Relaxed point defects in Sc4ZrN5 (Immm)

Each is one defect in a periodic cell, named by the atoms that it adds and removes. Nearby atoms may have rearranged, and its site needn't be the most stable one. Unless it was free, the lattice is the bulk crystal's, which may come from another functional.

One interstitial Zn atom (N35Sc28ZnZr7), relaxed in r2SCAN with the lattice free:
71
Lattice="-3.2122 -9.0741 -0.0009 -4.8207 2.2702 8.0413 -4.8206 2.2685 -8.0408" pbc="T T T"
Sc -6.418 -4.53 -6.409
N -6.435 -2.267 -6.447
Sc -6.421 -0.016 -6.413
Zn -9.638 -5.694 -4.811
N -8.025 -4.543 -4.846
Sc -8.033 -2.273 -4.827
Sc -4.827 -2.281 -4.828
N -4.789 -0.041 -4.841
Sc -4.517 2.051 -4.823
Sc -6.418 -4.53 -3.251
N -6.38 -6.841 -3.23
N -6.432 -2.269 -3.237
N -3.215 -2.28 -3.229
N -9.642 -2.241 -3.2
Sc -3.167 -0.063 -3.216
Sc -6.423 -0.016 -3.238
N -6.428 2.242 -3.213
Sc -9.641 -4.322 -2.947
Sc -4.809 -6.802 -1.704
Sc -4.817 -2.272 -1.672
N -11.256 -4.526 -1.58
N -8.023 -4.519 -1.601
N -4.82 -4.528 -1.648
Sc -8.008 -2.225 -1.614
N -8.036 0.007 -1.626
N -4.812 -0.004 -1.628
N -1.595 -0.012 -1.613
Sc -8.03 2.252 -1.645
Sc -4.815 2.261 -1.649
N -6.433 -6.8 -0.06
Zr -6.448 -4.496 -0.054
Zr -3.198 -4.49 -0.052
N -3.205 -6.797 -0.044
Zr -9.632 -4.526 0.042
N -9.643 -2.263 0.014
N -6.429 -2.263 -0.023
N -3.211 -2.258 -0.014
Zr -9.632 -0.004 -0.001
Zr -6.422 -0.012 -0.023
Zr -3.214 -0.025 -0.027
N -9.633 2.272 -0.007
N -6.414 2.263 -0.019
Zr -9.632 4.521 -0.018
Sc -4.819 -6.622 1.331
N -11.205 -4.572 1.602
N -8.011 -4.552 1.601
N -4.817 -4.514 1.57
Sc -8.042 -2.266 1.634
Sc -4.864 -2.314 1.593
N -8.036 -0.011 1.594
N -4.852 -0.026 1.581
N -1.611 -0.011 1.584
Sc -7.987 2.213 1.602
Sc -4.814 2.25 1.625
N -6.43 -6.812 3.196
Sc -9.568 -4.556 3.212
Sc -6.427 -4.539 3.211
N -9.646 -2.279 3.201
N -6.443 -2.29 3.201
N -3.24 -2.311 3.198
Sc -3.511 -0.224 3.215
Sc -6.486 -0.028 3.212
N -6.398 2.242 3.2
N -8.019 -4.552 4.81
Sc -8.042 -2.268 4.788
Sc -4.863 -2.315 4.835
N -4.852 -0.026 4.823
Sc -4.813 2.253 4.8
Sc -6.457 -4.498 6.432
N -6.427 -2.264 6.422
Sc -6.421 -0.014 6.394
